Relaxed point defects in TiSi8N16Ge3 (Pm)

Each is one defect in a periodic cell, named by the atoms that it adds and removes. Nearby atoms may have rearranged, and its site needn't be the most stable one. Unless it was free, the lattice is the bulk crystal's, which may come from another functional.

One interstitial N atom (Ge12N65Si32Ti4, charge -2, atomic moments summing to 0.7 μB), loosely relaxed in r2SCAN:
113
Lattice="3.9092 5.9334 -6.6983 3.9092 -5.9334 -6.6983 -11.77 0 -6.7018" pbc="T T T"
Si -3.685 -0.017 -17.282
N -3.933 -0.018 -15.581
N 3.912 -0.001 -15.617
N -3.898 2.959 -15.588
N -1.109 -0.011 -15.376
Si 2.321 -0.013 -14.968
Ti -5.769 2.89 -14.956
Ti -5.666 -2.921 -14.902
Ti -5.759 0.127 -14.858
Si 5.325 0.023 -14.606
Si -2.55 -2.981 -14.483
Si -2.606 -0.015 -14.486
Si -2.598 2.958 -14.484
N -6.681 1.707 -13.74
N -2.566 -1.505 -13.553
N -2.581 1.469 -13.572
N 2.483 -0.021 -13.251
N -5.455 -3.003 -12.997
N -5.292 -0.143 -12.999
N -5.194 3.083 -13.017
Si 2.438 1.478 -12.372
Si 2.517 -1.486 -12.307
Si -5.527 1.466 -12.313
Si -5.403 -4.461 -12.087
Si -5.354 -1.536 -12.078
Si -5.363 4.483 -12.085
Ge 5.605 -1.488 -11.872
Si -2.377 -4.46 -11.827
Si -2.381 -1.503 -11.829
Si -2.435 1.471 -11.849
Si -2.384 4.449 -11.831
Ge 5.553 1.478 -11.705
N 6.593 -0.024 -11.459
N -1.542 -2.981 -11.406
N 1.066 -1.485 -11.364
N -1.587 -0.01 -11.406
N 0.996 1.477 -11.428
N -1.592 2.956 -11.407
N 3.741 1.481 -11.309
N 3.856 -1.479 -11.211
N -4.02 1.462 -11.209
N -3.959 -4.462 -11.132
N -3.937 -1.564 -11.101
N -6.765 4.436 -11.054
N -3.944 4.504 -11.106
N -6.772 -4.462 -11.026
N -6.757 -1.494 -11.045
N -6.751 1.473 -11.018
Ge 0.2 -2.974 -10.756
Ge 0.158 -0.005 -10.78
Ge 0.155 2.96 -10.781
Si -7.582 -2.968 -10.581
Si -7.553 -0.004 -10.586
Si -7.56 2.948 -10.586
Si 3.585 1.489 -9.6
Si 3.568 -1.47 -9.501
Ge -4.165 1.471 -9.391
N 5.287 1.466 -9.415
Ge -4.157 -4.46 -9.295
Ge -4.137 -1.498 -9.279
Ge -4.143 4.444 -9.284
N 2.754 2.955 -9.063
N 2.743 -2.961 -9.043
N 2.762 0.027 -9.045
N 0.005 -2.973 -8.92
N -7.781 -0.007 -8.884
N -0.002 0.007 -8.935
N -7.779 2.958 -8.884
N -0.005 2.957 -8.935
N -10.557 1.503 -8.759
N -2.394 -4.458 -8.687
N -4.998 -2.976 -8.655
N -2.382 -1.48 -8.682
N 5.092 -1.451 -8.738
N -4.985 -0.004 -8.682
N -2.41 1.478 -8.691
N -4.986 2.949 -8.684
N -2.389 4.436 -8.68
Si -1.587 -2.967 -8.272
Si -1.591 0.006 -8.257
Si -1.593 2.951 -8.255
Ti -9.579 -0.013 -8.208
Si 1.421 2.961 -7.954
Si 1.419 -2.982 -7.91
Si 1.42 0.011 -7.949
Si -6.46 -0.007 -7.785
N 1.478 -4.445 -6.97
N 1.477 -1.468 -7.023
N 1.466 1.487 -7.012
N 1.476 4.438 -7.026
N -6.471 -1.482 -6.855
N -6.483 1.473 -6.852
N -1.43 -2.958 -6.556
N -1.382 -0.001 -6.53
N -1.38 2.958 -6.527
N -9.369 0.017 -6.301
Si -1.399 -1.492 -5.616
Si -1.38 1.478 -5.601
Ge 1.692 -1.482 -5.17
Ge 1.699 1.481 -5.158
N 2.674 -2.947 -4.731
N -2.849 -1.493 -4.67
N -5.456 -0.005 -4.705
N -2.832 1.476 -4.666
N 2.627 -0.002 -4.62
N 2.614 2.964 -4.603
N -0.061 -1.489 -4.523
N -0.047 1.48 -4.504
Ge -3.713 -0.004 -4.057
Si -0.36 -1.476 -2.817
Si -0.34 1.491 -2.8
N -1.179 0.014 -2.351
N 1.17 -1.451 -2.076

One interstitial Si atom (Ge12N64Si33Ti4, charge +4), loosely relaxed in r2SCAN:
113
Lattice="3.9092 5.9334 -6.6983 3.9092 -5.9334 -6.6983 -11.77 0 -6.7018" pbc="T T T"
Si -3.446 -0.03 -17.457
Ti -5.443 0.251 -15.961
N -3.72 -0.092 -15.702
N 3.897 0.004 -15.591
N -3.906 2.778 -15.622
N -1.06 -0.015 -15.516
Ti -5.605 -2.857 -14.993
Si 2.311 -0.002 -14.921
Ti -5.666 3.032 -14.92
Si 5.295 0.03 -14.615
Si -2.492 -2.998 -14.521
Si -2.426 -0.039 -14.504
Si -2.521 2.91 -14.526
Si -7.225 0.032 -14.234
N -2.535 -1.506 -13.609
N -2.547 1.431 -13.609
N 2.504 0.002 -13.185
N -5.447 -2.949 -13.111
N -5.829 0.001 -13.139
N -5.428 2.955 -13.074
Si 2.477 -1.485 -12.284
Si 2.484 1.476 -12.27
Si -5.316 -4.434 -12.195
Si -5.432 -1.503 -12.158
Si -5.302 4.44 -12.177
Si -5.428 1.488 -12.148
Si -2.332 -4.47 -11.886
Si -2.364 -1.503 -11.876
Si -2.362 1.452 -11.877
Ge 5.541 1.534 -11.874
Si -2.327 4.418 -11.892
Ge 5.552 -1.488 -11.847
N -1.542 -2.973 -11.435
N -1.541 -0.023 -11.429
N -1.535 2.924 -11.445
N -6.749 -4.432 -11.193
N -3.921 -4.436 -11.209
N 1.128 -1.482 -11.21
N -3.983 -1.45 -11.242
N 3.835 -1.444 -11.172
N 6.524 0.029 -11.193
N -3.978 1.417 -11.24
N 1.148 1.467 -11.176
N -6.739 4.395 -11.194
N -3.908 4.416 -11.199
N -6.813 -1.513 -11.105
N -6.807 1.483 -11.109
N 3.844 1.459 -11.137
Ge 0.173 -2.974 -10.722
Ge 0.166 -0.01 -10.716
Ge 0.175 2.96 -10.713
Si -7.573 -2.993 -10.631
Si -7.578 -0.011 -10.605
Si -7.559 2.959 -10.614
Si 3.49 -1.499 -9.518
Si 3.438 1.599 -9.49
Ge -4.095 -4.452 -9.373
Ge -4.138 -1.494 -9.372
Ge -4.131 1.456 -9.371
Ge -4.085 4.424 -9.364
N 2.759 -2.936 -8.954
N 2.704 3.046 -8.978
N -0.017 -2.955 -8.88
N -7.795 -0.063 -8.914
N -0.013 0.001 -8.872
N -7.739 2.953 -8.917
N -0.03 2.968 -8.875
N -5.028 -2.987 -8.818
N -5.024 -0.019 -8.796
N -10.525 1.594 -8.802
N -4.986 2.951 -8.792
N -2.397 -4.455 -8.66
N -2.418 -1.494 -8.671
N 5.058 -1.222 -8.678
N 2.863 0.03 -8.703
N -2.412 1.474 -8.678
N -2.393 4.447 -8.651
N 4.932 1.457 -8.49
Si -1.609 -2.972 -8.217
Si -1.624 -0.007 -8.221
Ti -9.575 0.064 -8.249
Si -1.618 2.958 -8.215
Si 1.374 -2.936 -7.893
Si 1.355 3.005 -7.881
Si -6.441 -0.034 -7.826
Si 1.292 0.025 -7.786
N 1.476 -4.429 -6.977
N 1.482 4.495 -6.963
N -6.479 -1.533 -6.923
N 1.471 -1.481 -6.927
N -6.457 1.455 -6.911
N 1.474 1.535 -6.932
N -1.397 -2.979 -6.483
N -1.383 -0.003 -6.497
N -1.403 2.966 -6.487
N -9.324 -0.003 -6.364
Si -1.432 -1.487 -5.573
Si -1.425 1.48 -5.569
Ge 1.625 -1.468 -5.074
Ge 1.638 1.516 -5.076
N -5.447 -0.025 -4.752
N 2.641 0.017 -4.694
N -2.85 -1.494 -4.606
N -2.844 1.481 -4.602
N 2.538 -2.976 -4.493
N -0.1 -1.477 -4.461
N -0.088 1.499 -4.46
N 2.556 3.013 -4.488
Ge -3.737 -0.006 -4.04
Si -0.384 -1.419 -2.773
Si -0.354 1.516 -2.764
N -1.15 0.052 -2.266
N 1.206 -1.439 -2.087

One interstitial Si atom (Ge12N64Si33Ti4, charge +3, atomic moments summing to 0.6 μB), loosely relaxed in r2SCAN:
113
Lattice="3.9092 5.9334 -6.6983 3.9092 -5.9334 -6.6983 -11.77 0 -6.7018" pbc="T T T"
Si -3.482 -0.006 -17.431
Ti -5.53 0.058 -15.9
N -3.736 -0.029 -15.698
N 3.902 0.006 -15.591
N -3.874 2.893 -15.63
N -1.06 0 -15.491
Ti -5.633 -2.904 -14.96
Si 2.315 0.003 -14.92
Ti -5.655 2.953 -14.937
Si 5.305 0.012 -14.616
Si -2.511 -2.97 -14.527
Si -2.454 -0.008 -14.508
Si -2.52 2.952 -14.528
Si -7.194 0.004 -14.022
N -2.549 -1.482 -13.608
N -2.552 1.468 -13.608
N 2.52 0.004 -13.187
N -5.416 -2.952 -13.094
N -5.631 0.002 -13.149
N -5.409 2.958 -13.082
Si 2.485 -1.48 -12.278
Si 2.487 1.484 -12.273
Si -5.322 -4.442 -12.193
Si -5.38 -1.485 -12.16
Si -5.379 1.485 -12.158
Si -5.317 4.449 -12.188
Si -2.336 -4.45 -11.882
Si -2.352 -1.483 -11.877
Ge 5.545 -1.505 -11.853
Si -2.352 1.475 -11.877
Ge 5.544 1.525 -11.86
Si -2.335 4.442 -11.884
N -1.542 -2.959 -11.431
N -1.537 -0.003 -11.438
N -1.541 2.952 -11.433
N 1.103 -1.477 -11.251
N -6.759 -4.424 -11.197
N -3.925 -4.437 -11.203
N -6.805 -1.487 -11.152
N 3.84 -1.461 -11.161
N -3.956 -1.449 -11.218
N 6.493 0.012 -11.164
N -3.955 1.444 -11.217
N -6.805 1.484 -11.156
N 1.106 1.48 -11.246
N -6.757 4.419 -11.199
N -3.921 4.437 -11.2
N 3.844 1.47 -11.15
Ge 0.174 -2.964 -10.723
Ge 0.17 0.001 -10.719
Ge 0.175 2.968 -10.721
Si -7.567 -2.967 -10.637
Si -7.577 0 -10.614
Si -7.562 2.964 -10.634
Si 3.443 -1.492 -9.505
Si 3.434 1.524 -9.494
Ge -4.098 -4.442 -9.365
Ge -4.127 -1.481 -9.361
Ge -4.125 1.478 -9.361
Ge -4.095 4.442 -9.362
N 2.733 -2.965 -8.98
N 2.719 2.999 -8.989
N -0.017 -2.955 -8.88
N -7.757 -0.016 -8.918
N -0.04 0.005 -8.879
N 2.713 0.012 -8.931
N -7.76 2.986 -8.931
N -0.019 2.968 -8.879
N -5.015 -2.971 -8.807
N -10.556 -1.509 -8.776
N -5.002 -0.001 -8.779
N -10.543 1.551 -8.778
N -5.002 2.969 -8.798
N -2.394 -4.447 -8.658
N -2.417 -1.487 -8.659
N -2.415 1.489 -8.661
N -2.393 4.453 -8.655
N 4.971 -1.297 -8.557
N 4.938 1.356 -8.499
Ti -9.557 0.015 -8.29
Si -1.606 -2.963 -8.215
Si -1.63 0.002 -8.214
Si -1.607 2.967 -8.215
Si 1.378 -2.951 -7.892
Si 1.374 2.978 -7.889
Si -6.426 -0.006 -7.82
Si 1.316 0.011 -7.849
N 1.487 -4.447 -6.974
N 1.49 4.473 -6.971
N -6.461 -1.499 -6.912
N 1.484 -1.479 -6.946
N -6.455 1.484 -6.908
N 1.487 1.502 -6.948
N -1.39 -2.97 -6.486
N -1.394 0.002 -6.493
N -1.392 2.972 -6.488
N -9.32 0.002 -6.388
Si -1.427 -1.481 -5.572
Si -1.426 1.485 -5.57
Ge 1.631 -1.471 -5.087
Ge 1.634 1.493 -5.087
N -5.45 -0.004 -4.742
N -2.85 -1.485 -4.611
N -2.849 1.489 -4.61
N 2.552 -2.975 -4.516
N -0.095 -1.484 -4.466
N 2.572 0.01 -4.549
N -0.092 1.496 -4.465
N 2.554 2.994 -4.507
Ge -3.735 0.002 -4.041
Si -0.371 -1.462 -2.773
Si -0.362 1.494 -2.77
N -1.144 0.018 -2.273

One interstitial Ge atom (Ge13N64Si32Ti4, charge +4), loosely relaxed in r2SCAN:
113
Lattice="3.9092 5.9334 -6.6983 3.9092 -5.9334 -6.6983 -11.77 0 -6.7018" pbc="T T T"
N -5.35 -0.016 -17.684
Si -3.6 0.001 -17.356
N -3.841 -2.902 -15.627
N -0.983 -0.007 -15.565
N -3.747 0.065 -15.551
N -3.745 2.905 -15.552
N 3.9 0.007 -15.545
Ti -5.79 -0.098 -15.42
Ti -5.79 3.065 -15.424
Ti -5.663 -2.988 -15.011
Si 2.309 -0.005 -14.92
Si -2.491 -2.981 -14.553
Si -2.279 -0.119 -14.551
Si 5.293 0.011 -14.544
Ge -4.229 1.486 -14.207
N -2.437 -1.508 -13.605
N -2.466 1.485 -13.614
N 2.459 -0.003 -13.2
N -5.362 0.118 -13.231
N -5.364 2.845 -13.231
N -5.421 -2.957 -13.115
Si 2.448 -1.486 -12.29
Si 2.449 1.482 -12.296
Si -5.348 -4.451 -12.218
Si -5.326 -1.469 -12.244
Si -5.326 4.435 -12.244
Si -5.472 1.482 -12.077
Si -2.31 -4.45 -11.9
Si -2.299 -1.494 -11.868
Si -2.298 4.461 -11.868
Ge 5.508 -1.497 -11.777
Si -2.331 1.484 -11.75
Ge 5.517 1.483 -11.735
N -1.533 -2.973 -11.407
N -1.523 0.005 -11.423
N -1.523 2.963 -11.422
N -3.922 -4.452 -11.266
N 1.058 -1.487 -11.279
N -3.921 -1.446 -11.268
N 1.065 1.483 -11.277
N -3.921 4.411 -11.268
N -6.788 -4.45 -11.194
N -6.774 -1.467 -11.203
N 3.777 -1.476 -11.182
N -3.976 1.483 -11.214
N 3.778 1.482 -11.18
N -6.774 4.434 -11.203
N -6.859 1.483 -11.13
N -9.259 -2.951 -10.985
Si -7.508 -2.966 -10.657
Ge 0.189 -2.974 -10.684
Ge 0.202 -0.002 -10.68
Ge 0.202 2.969 -10.679
Si -7.609 -0.016 -10.633
Si -7.609 2.983 -10.633
Si 3.394 -1.51 -9.515
Si 3.392 1.483 -9.512
Ge -4.019 -4.449 -9.448
Ge -4.049 -1.44 -9.428
Ge -4.049 4.408 -9.429
Ge -4.107 1.484 -9.345
N 2.678 -2.99 -8.99
N 2.678 -0.009 -8.991
N 2.679 2.976 -8.991
N -4.891 -2.958 -8.866
N -7.75 -0.06 -8.929
N -0.015 0.002 -8.851
N -0.015 2.969 -8.85
N -0.009 -2.971 -8.846
N 4.974 -1.559 -8.786
N -4.995 -0.006 -8.836
N 5.027 1.483 -8.846
N -4.995 2.975 -8.836
N -2.374 -4.45 -8.682
N -2.378 -1.473 -8.694
N -2.39 1.484 -8.701
N -2.379 4.44 -8.695
Ti -9.573 0.022 -8.312
Si -1.6 -2.961 -8.221
Si -1.6 0.005 -8.213
Si -1.601 2.962 -8.213
Si -6.188 -2.844 -7.853
Si -6.4 0.016 -7.855
Si 1.384 -2.977 -7.846
Si 1.376 -0.002 -7.846
Si 1.377 2.97 -7.845
N 1.524 -4.449 -6.883
N -6.346 -1.456 -6.906
N 1.5 -1.497 -6.919
N -6.411 1.485 -6.934
N 1.485 1.484 -6.932
N 1.5 4.465 -6.919
N -1.45 -2.966 -6.501
N -1.438 0.002 -6.495
N -1.439 2.963 -6.495
N -9.331 -0.011 -6.416
Si -1.461 -1.483 -5.592
Si -1.445 1.483 -5.571
Ge 1.599 -1.47 -5.078
Ge 1.616 1.484 -5.087
N -5.442 0.007 -4.709
N -2.851 -1.48 -4.581
N -2.857 1.484 -4.598
N -0.132 -1.493 -4.483
N 2.531 -0.005 -4.499
N -0.112 1.482 -4.468
N 2.532 2.972 -4.499
Ge -3.719 0.008 -3.987
Si -0.515 -1.458 -2.816
Si -0.422 1.483 -2.782
N -1.231 0.023 -2.291
N 1.065 -1.408 -2.087
N 1.172 1.483 -2.074

One interstitial Ge atom (Ge13N64Si32Ti4, charge +2), loosely relaxed in r2SCAN:
113
Lattice="3.9092 5.9334 -6.6983 3.9092 -5.9334 -6.6983 -11.77 0 -6.7018" pbc="T T T"
Si -3.591 0.01 -17.414
N -3.65 0.009 -15.715
N 3.902 0.012 -15.587
N -0.974 0.01 -15.422
Ti -5.436 0.004 -15.239
Ti -5.666 -2.953 -14.998
Ti -5.667 2.966 -14.996
Si 2.311 0.011 -14.929
Si 5.303 0.01 -14.596
Si -2.521 -2.951 -14.543
Si -2.416 0.01 -14.521
Si -2.522 2.972 -14.543
Ge -7.61 0.021 -13.759
N -2.532 -1.471 -13.613
N -2.533 1.492 -13.613
N -5.458 0.009 -13.19
N 2.505 0.01 -13.201
N -5.413 -2.952 -13.116
N -5.411 2.97 -13.116
Si 2.482 -1.476 -12.289
Si 2.482 1.495 -12.288
Si -5.353 -4.441 -12.204
Si -5.348 -1.483 -12.193
Si -5.348 1.5 -12.193
Si -5.352 4.459 -12.204
Si -2.349 -4.437 -11.887
Si -2.347 -1.475 -11.885
Si -2.346 1.494 -11.885
Si -2.348 4.457 -11.888
Ge 5.556 -1.47 -11.808
Ge 5.557 1.491 -11.81
N -1.548 -2.953 -11.426
N -1.544 0.01 -11.446
N -1.548 2.973 -11.427
N 1.076 -1.474 -11.295
N 1.077 1.493 -11.293
N -6.799 -4.424 -11.23
N -3.944 -4.434 -11.217
N -6.803 -1.462 -11.206
N -3.946 -1.454 -11.22
N 3.824 -1.472 -11.182
N -6.805 1.481 -11.208
N -3.946 1.472 -11.22
N 3.826 1.49 -11.182
N -6.799 4.444 -11.231
N -3.943 4.451 -11.217
N 6.445 0.011 -11.086
Si -7.574 -2.957 -10.665
Ge 0.173 -2.956 -10.725
Ge 0.169 0.01 -10.745
Si -7.574 2.977 -10.666
Ge 0.173 2.977 -10.725
Si -7.578 0.009 -10.624
Si 3.48 -1.492 -9.516
Si 3.479 1.51 -9.517
Ge -4.088 -4.43 -9.376
Ge -4.124 -1.474 -9.372
Ge -4.124 1.494 -9.372
Ge -4.088 4.451 -9.376
N -7.77 -2.985 -8.952
N 2.726 -2.964 -8.996
N 2.692 0.009 -8.992
N -7.768 3.004 -8.953
N 2.724 2.984 -8.999
N -0.008 -2.945 -8.881
N -7.736 0.011 -8.932
N -0.053 0.013 -8.904
N -0.008 2.969 -8.88
N -5.01 -2.961 -8.817
N -4.99 0.01 -8.785
N -5.009 2.982 -8.816
N -2.379 -4.432 -8.683
N -2.413 -1.479 -8.674
N -2.414 1.5 -8.675
N -2.379 4.454 -8.683
N 4.998 -1.37 -8.621
N 4.992 1.382 -8.612
Ti -9.552 0.007 -8.316
Si -1.599 -2.953 -8.228
Si -1.636 0.011 -8.231
Si -1.6 2.974 -8.229
Si 1.391 -2.961 -7.888
Si 1.309 0.01 -7.893
Si 1.391 2.983 -7.888
Si -6.417 0.011 -7.827
N 1.497 -4.447 -6.956
N 1.488 -1.465 -6.959
N 1.491 1.487 -6.959
N 1.498 4.469 -6.955
N -6.446 -1.481 -6.918
N -6.445 1.502 -6.918
N -1.405 -2.956 -6.503
N -1.411 0.01 -6.509
N -1.406 2.975 -6.503
N -9.323 0.009 -6.412
Si -1.442 -1.473 -5.585
Si -1.443 1.492 -5.586
Ge 1.614 -1.47 -5.089
Ge 1.613 1.492 -5.087
N -5.462 0.01 -4.74
N -2.863 -1.474 -4.623
N -2.864 1.493 -4.622
N 2.544 -2.958 -4.528
N -0.114 -1.474 -4.48
N 2.533 0.01 -4.49
N -0.116 1.493 -4.48
N 2.544 2.978 -4.526
Ge -3.744 0.01 -4.036
Si -0.39 -1.468 -2.785
Si -0.39 1.485 -2.785
N -1.172 0.009 -2.29
N 1.193 -1.493 -2.09
N 1.194 1.506 -2.091

One interstitial Ge atom (Ge13N64Si32Ti4, charge +3, atomic moments summing to 0.8 μB), loosely relaxed in r2SCAN:
113
Lattice="3.9092 5.9334 -6.6983 3.9092 -5.9334 -6.6983 -11.77 0 -6.7018" pbc="T T T"
N -5.348 -0.007 -17.699
Si -3.598 -0.004 -17.355
N -3.843 -2.913 -15.623
N -3.707 0.022 -15.588
N 3.908 0.002 -15.551
N -0.953 -0.004 -15.523
Ti -5.781 -0.035 -15.384
Ti -5.781 3.002 -15.388
Ti -5.666 -2.972 -14.995
Si 2.317 -0.009 -14.928
Si -2.294 -0.122 -14.562
Si 5.303 0.011 -14.551
Si -2.499 -2.98 -14.549
Ge -4.26 1.486 -14.262
N -2.44 -1.509 -13.6
N -2.501 1.485 -13.623
N 2.456 -0.007 -13.209
N -5.388 0.082 -13.184
N -5.387 2.882 -13.184
N -5.415 -2.958 -13.102
Si 2.455 -1.485 -12.286
Si 2.439 1.482 -12.315
Si -5.349 -4.451 -12.211
Si -5.339 -1.462 -12.233
Si -5.338 4.427 -12.233
Si -5.471 1.482 -12.087
Si -2.314 -4.45 -11.894
Si -2.308 -1.494 -11.867
Si -2.308 4.461 -11.867
Ge 5.517 -1.491 -11.773
Si -2.347 1.483 -11.768
Ge 5.514 1.483 -11.739
N -1.534 -2.972 -11.403
N -1.53 0.008 -11.428
N -1.53 2.959 -11.428
N -3.922 -4.451 -11.254
N -3.923 -1.456 -11.256
N 1.049 -1.485 -11.298
N 1.058 1.483 -11.289
N -3.923 4.421 -11.256
N -6.788 -4.45 -11.198
N -6.778 -1.467 -11.198
N 3.782 -1.475 -11.177
N -3.977 1.483 -11.207
N 3.762 1.481 -11.211
N -6.779 4.434 -11.199
N -6.852 1.483 -11.121
N -9.257 -2.959 -11
Si -7.506 -2.962 -10.656
Ge 0.192 -2.973 -10.693
Ge 0.194 -0.003 -10.688
Ge 0.193 2.969 -10.687
Si -7.604 -0.015 -10.627
Si -7.604 2.982 -10.627
Si 3.424 -1.504 -9.5
Si 3.36 1.483 -9.547
Ge -4.014 -4.449 -9.434
Ge -4.05 -1.442 -9.421
Ge -4.051 4.41 -9.421
Ge -4.112 1.484 -9.346
N 2.688 -2.988 -8.996
N 2.658 -0.014 -9.012
N 2.659 2.981 -9.012
N -7.616 -2.986 -8.89
N 0 -2.966 -8.853
N -7.752 -0.049 -8.925
N -0.02 0.005 -8.856
N 4.959 1.483 -8.893
N -0.02 2.964 -8.856
N -4.862 -2.96 -8.825
N 4.987 -1.537 -8.757
N -4.993 -0.007 -8.823
N -4.993 2.975 -8.823
N -2.357 -4.45 -8.69
N -2.372 -1.469 -8.698
N -2.397 1.483 -8.688
N -2.373 4.436 -8.698
Ti -9.575 0.006 -8.296
Si -1.592 -2.957 -8.23
Si -1.602 0.007 -8.212
Si -1.602 2.96 -8.212
Si 1.395 -2.976 -7.853
Si -6.202 -2.842 -7.864
Si -6.408 0.016 -7.85
Si 1.374 -0.004 -7.853
Si 1.374 2.972 -7.853
N 1.525 -4.449 -6.893
N -6.35 -1.456 -6.902
N 1.499 -1.497 -6.922
N -6.41 1.485 -6.926
N 1.481 1.484 -6.939
N 1.499 4.465 -6.922
N -1.452 -2.961 -6.51
N -1.429 0.002 -6.494
N -1.43 2.963 -6.494
N -9.324 -0.011 -6.404
Si -1.454 -1.484 -5.588
Si -1.435 1.483 -5.569
Ge 1.607 -1.475 -5.074
Ge 1.625 1.484 -5.091
N -5.443 0.006 -4.705
N -2.86 -1.483 -4.599
N -2.856 1.483 -4.607
N -0.127 -1.494 -4.478
N 2.539 -0.006 -4.511
N -0.104 1.482 -4.468
N 2.539 2.973 -4.511
Ge -3.717 0.006 -3.995
Si -0.486 -1.463 -2.801
Si -0.405 1.483 -2.777
N -1.222 0.022 -2.297
N 1.078 -1.429 -2.059
N 1.179 1.484 -2.067

One interstitial Ge atom (Ge13N64Si32Ti4, charge +1, atomic moments summing to 0.8 μB), loosely relaxed in r2SCAN:
113
Lattice="3.9092 5.9334 -6.6983 3.9092 -5.9334 -6.6983 -11.77 0 -6.7018" pbc="T T T"
Si -3.554 0.013 -17.425
N -3.874 -2.895 -15.656
N -3.56 0.023 -15.742
N 3.905 0.013 -15.591
Ti -5.396 -0.048 -15.415
N -0.922 0.013 -15.367
Ti -5.68 -2.907 -14.955
Ti -5.689 2.92 -14.974
Si 2.314 0.012 -14.931
Si 5.308 0.006 -14.599
Si -2.537 -2.934 -14.547
Si -2.401 0.016 -14.516
Si -2.537 2.97 -14.543
Ge -7.485 0.044 -13.773
N -2.523 -1.465 -13.603
N -2.524 1.498 -13.604
N -5.475 0.011 -13.18
N 2.51 0.011 -13.203
N -5.398 -2.94 -13.088
N -5.394 2.967 -13.107
Si 2.48 -1.477 -12.295
Si 2.488 1.494 -12.282
Si -5.346 -4.435 -12.207
Si -5.352 -1.459 -12.188
Si -5.352 1.487 -12.196
Si -5.343 4.46 -12.213
Si -2.351 -4.431 -11.887
Si -2.349 -1.469 -11.879
Si -2.35 1.497 -11.879
Si -2.35 4.461 -11.887
Ge 5.552 -1.478 -11.81
Ge 5.56 1.484 -11.806
N -1.552 -2.95 -11.419
N -1.547 0.014 -11.434
N -1.552 2.978 -11.421
N 1.063 -1.475 -11.315
N 1.063 1.494 -11.315
N -6.791 4.439 -11.253
N -6.795 -4.413 -11.249
N -3.941 -4.437 -11.208
N -6.798 -1.461 -11.177
N 3.816 -1.48 -11.19
N -3.945 -1.447 -11.21
N -6.798 1.488 -11.187
N -3.947 1.475 -11.215
N 3.829 1.487 -11.171
N -3.941 4.46 -11.211
N 6.464 0 -11.093
Si -7.572 -2.956 -10.655
Ge 0.172 -2.957 -10.726
Ge 0.171 0.01 -10.739
Si -7.573 2.982 -10.666
Ge 0.173 2.978 -10.729
Si -7.579 0.013 -10.62
Si 3.459 -1.496 -9.518
Si 3.474 1.494 -9.496
Ge -4.086 -4.427 -9.367
Ge -4.132 -1.472 -9.367
Ge -4.132 1.497 -9.371
Ge -4.085 4.453 -9.368
N 2.693 -2.978 -9.019
N 2.646 0.001 -9.042
N 2.705 2.981 -9.014
N -7.782 -2.985 -8.948
N -0.015 -2.945 -8.883
N -7.743 0.026 -8.928
N -0.06 0.008 -8.901
N -0.011 2.965 -8.886
N -5.014 -2.961 -8.808
N -4.992 0.014 -8.77
N -5.012 2.987 -8.809
N -2.371 -4.429 -8.685
N -2.422 -1.479 -8.663
N -2.419 1.499 -8.673
N -2.37 4.452 -8.687
N 4.94 -1.401 -8.626
N 4.934 1.374 -8.536
Ti -9.566 0.007 -8.324
Si -1.601 -2.951 -8.225
Si -1.64 0.01 -8.228
Si -1.6 2.97 -8.232
Si 1.384 -2.966 -7.889
Si 1.32 0.003 -7.9
Si 1.387 2.976 -7.891
Si -6.43 0.018 -7.825
N 1.494 -4.454 -6.955
N 1.464 -1.474 -6.962
N 1.467 1.482 -6.965
N 1.491 4.465 -6.96
N -6.453 -1.477 -6.917
N -6.456 1.514 -6.918
N -1.399 -2.957 -6.5
N -1.411 0.01 -6.507
N -1.407 2.973 -6.508
N -9.31 0.014 -6.417
Si -1.434 -1.473 -5.583
Si -1.435 1.492 -5.583
Ge 1.622 -1.474 -5.097
Ge 1.621 1.485 -5.098
N -5.46 0.015 -4.745
N -2.865 -1.473 -4.632
N -2.867 1.494 -4.633
N 2.559 2.973 -4.564
N 2.549 -2.962 -4.536
N -0.108 -1.477 -4.478
N 2.521 0.007 -4.466
N -0.109 1.492 -4.479
Ge -3.742 0.011 -4.04
Si -0.387 -1.479 -2.781
Si -0.383 1.488 -2.779
N -1.169 0.004 -2.293
N 1.187 -1.516 -2.072
N 1.188 1.521 -2.069
